Relaxed surfaces of SrHfSe3 (Cmcm)

Miller indices refer to the conventional cell with roughly a = 3.9 Å, b = 13.4 Å, c = 9.8 Å. A slab's termination, or an adsorbate's site, needn't be the most stable one. Unless it was free, the lattice is the bulk crystal's, which may come from another functional.

A (130) slab (8 Hf, 24 Se and 8 Sr atoms), relaxed in r2SCAN+rVV10:
40
Lattice="8.7618 0 0 0 9.9779 0 0 0 25.4587" pbc="T T F"
Se 5.534 2.494 7.582
Sr 2.497 2.494 7.857
Se 8.66 0.517 8.112
Se 8.66 4.472 8.112
Hf 6.197 0.143 8.616
Hf 6.197 4.846 8.616
Se 3.542 5.454 8.63
Se 6.702 7.483 8.622
Se 3.542 9.513 8.63
Sr 1.054 7.483 8.822
Sr 8.642 2.494 10.614
Se 2.922 2.494 10.806
Se 6.134 0.554 11.107
Se 6.134 4.435 11.107
Hf 3.425 5.02 11.229
Hf 3.425 9.947 11.229
Se 0.894 5.543 11.544
Se 0.894 9.424 11.544
Se 4.165 7.483 11.821
Sr 7.184 7.483 11.778
Se 0.247 2.494 13.638
Sr 5.989 2.494 13.681
Se 3.518 0.554 13.914
Se 3.518 4.435 13.914
Hf 0.987 0.031 14.229
Hf 0.987 4.958 14.229
Se 7.039 5.543 14.352
Se 7.039 9.424 14.352
Se 1.489 7.483 14.653
Sr 4.532 7.483 14.844
Sr 3.357 2.494 16.637
Se 0.87 0.465 16.829
Se 6.471 2.494 16.837
Se 0.87 4.524 16.829
Hf 6.977 5.132 16.843
Hf 6.977 9.835 16.843
Se 4.514 5.506 17.347
Se 4.514 9.461 17.347
Sr 1.914 7.483 17.602
Se 7.639 7.483 17.876

A (130) slab (8 Hf, 24 Se and 8 Sr atoms), relaxed in r2SCAN+rVV10:
40
Lattice="8.7618 0 0 0 9.9779 0 0 0 27.0214" pbc="T T F"
Se 5.836 5.26 7.86
Se 1.091 7.404 7.997
Se 6.357 9.096 8.016
Sr 3.923 7.434 8.569
Hf 7.555 6.903 8.686
Se 5.439 2.277 9.679
Sr 2.421 2.447 10.027
Se 8.577 4.566 10.228
Se 0.017 0.577 10.487
Hf 6.005 4.569 10.542
Hf 6.343 9.967 10.517
Se 3.541 9.459 10.844
Se 3.442 5.357 10.855
Se 6.763 7.353 11.125
Sr 1.193 7.471 11.315
Sr 8.552 2.502 12.839
Se 2.847 2.397 13.037
Se 6.157 0.462 13.221
Se 6.053 4.327 13.17
Hf 3.589 9.882 13.453
Hf 3.445 4.893 13.568
Se 0.877 5.451 13.801
Se 0.981 9.316 13.851
Se 4.187 7.386 13.984
Sr 7.244 7.491 14.182
Sr 5.841 2.482 15.706
Se 0.271 2.364 15.896
Se 3.592 0.368 16.166
Se 3.493 4.47 16.178
Hf 0.691 4.978 16.504
Se 7.017 5.566 16.535
Hf 1.029 9.558 16.479
Se 7.219 9.555 16.793
Sr 4.613 7.436 16.995
Se 1.595 7.266 17.342
Hf 8.241 1.914 18.335
Sr 3.111 2.445 18.452
Se 5.944 2.415 19.025
Se 0.677 4.107 19.005
Se 1.198 0.271 19.161

A (011) slab (6 Hf, 18 Se and 6 Sr atoms), relaxed in r2SCAN+rVV10 with the first 10 atoms held:
30
Lattice="3.9138 0 0 0 16.3944 0 0 0 26.2957" pbc="T T F"
Se 1.957 1.263 11.672
Se 0 14.403 11.659
Se 1.957 5.567 12.491
Sr 0 3.122 13.098
Hf 0 7.285 13.148
Hf 1.957 15.482 13.148
Sr 0 11.449 13.198
Se 1.957 9.004 13.805
Se 0 0.168 14.637
Se 1.957 13.308 14.624
Se 0 12.468 7.57
Se 1.957 9.095 7.769
Se 0 0.404 8.404
Hf 0 10.394 8.993
Sr 1.957 14.008 9.117
Hf 1.957 1.948 9.268
Se 0 3.825 9.291
Sr 1.957 6.505 9.487
Se 1.957 11.373 10.727
Se 0 8.256 10.774
Se 0 6.314 15.521
Se 1.957 3.198 15.569
Sr 1.957 8.066 16.809
Se 0 10.745 17.005
Hf 1.957 12.623 17.028
Sr 1.957 0.563 17.178
Hf 0 4.176 17.303
Se 0 14.167 17.892
Se 1.957 5.476 18.526
Se 0 2.103 18.726

A (001) slab (4 Hf, 12 Se and 4 Sr atoms), relaxed in r2SCAN+rVV10 with the first 10 atoms held:
20
Lattice="3.9138 0 0 1.9569 6.5042 0 0 0 33.3859" pbc="T T F"
Sr 3.914 3.334 12.689
Se 1.957 5.677 12.689
Se 1.957 1.763 14.659
Hf 0 0 15.183
Se 3.914 4.741 15.708
Se 3.914 0.827 17.678
Sr 1.957 3.17 17.678
Se 3.914 4.741 19.648
Hf 0 0 20.172
Se 1.957 1.763 20.697
Se 3.914 0.765 7.652
Sr 1.957 2.922 8.135
Se 3.914 4.7 9.675
Hf 0 0.001 10.114
Se 1.957 1.671 10.846
Se 1.957 5.568 22.65
Sr 3.914 3.224 22.862
Se 1.957 1.745 24.784
Hf 1.957 6.384 25.026
Se 3.914 4.915 25.915

A (131) slab (8 Hf, 24 Se and 8 Sr atoms), relaxed in r2SCAN+rVV10 with the first 16 atoms held:
40
Lattice="8.7618 0 0 2.6224 10.3923 0 0 0 25.7354" pbc="T T F"
Hf 0.895 2.353 10.897
Se 7.036 2.781 11.304
Se 1.509 4.593 12.126
Sr 4.559 4.561 12.239
Se 3.515 7.723 12.178
Hf 9.657 7.143 12.291
Sr 5.992 9.726 12.344
Se 7.036 6.564 12.405
Se 9.042 9.693 12.456
Se 0.892 1.113 13.279
Hf 7.034 1.541 13.686
Se 4.414 1.969 14.093
Se 7.648 3.781 14.916
Sr 1.937 3.748 15.028
Se 9.654 6.911 14.967
Hf 7.034 6.331 15.081
Se 4.983 1.997 7.172
Hf 3.41 3.226 8.541
Se 9.629 3.495 8.475
Se 4.387 5.486 9.125
Sr 6.062 0.139 9.43
Sr 7.424 5.555 9.426
Se 6.126 8.553 9.417
Se 0.391 0.126 9.531
Se 9.797 7.417 9.615
Hf 3.645 8.062 9.711
Se 3.545 1.929 10.7
Se 4.376 5.789 15.096
Se 6.512 8.888 15.417
Sr 3.47 9.01 15.451
Se 6.995 0.283 16.166
Hf 4.351 0.953 16.402
Se 1.898 1.188 16.897
Hf 4.268 5.478 17.637
Sr 8.031 2.881 17.718
Se 6.944 5.943 17.744
Sr 9.546 7.494 17.915
Se 1.854 4.692 17.996
Se 5.014 2.854 18.055
Se 3.725 7.852 18.336
